Relaxed crystal structures

MoO3 (R3c), relaxed in r2SCAN:
{"group": "R3c", "cell": {"a": 5.265, "c": 13.459}, "sites": [["Mo", "6a", 0, 0, 0.024], ["O", "18b", 0.5717, 0.0002, 0.2493]]}

MoO3 (I-42d), relaxed in r2SCAN:
{"group": "I-42d", "cell": {"a": 7.135, "c": 10.654}, "sites": [["Mo", "8d", 0.0519, 0.25, 0.125], ["O", "8c", 0, 0, 0.1736], ["O", "16e", 0.2001, 0.1811, 0.003]]}

MoO3 (Cc), relaxed in r2SCAN:
{"group": "Cc", "cell": {"a": 10.311, "b": 10.271, "c": 7.367, "beta": 135.45}, "sites": [["Mo", "4a", 0.9055, 0.9919, 0.061], ["Mo", "4a", 0.6007, 0.7837, 0.4767], ["O", "4a", 0.6788, 0.8806, 0.7362], ["O", "4a", 0.0532, 0.1249, 0.25], ["O", "4a", 0.0505, 0.8715, 0.1099], ["O", "4a", 0.6798, 0.8824, 0.3754], ["O", "4a", 0.8582, 0.6921, 0.7331], ["O", "4a", 0.8751, 0.0618, 0.7543]]}

MoO3 (P-62m), relaxed in r2SCAN:
{"group": "P-62m", "cell": {"a": 7.603, "c": 3.679}, "sites": [["Mo", "3f", 0.4614, 0, 0], ["O", "3g", 0.5182, 0, 0.5], ["O", "6j", 0.4234, 0.2065, 0]]}
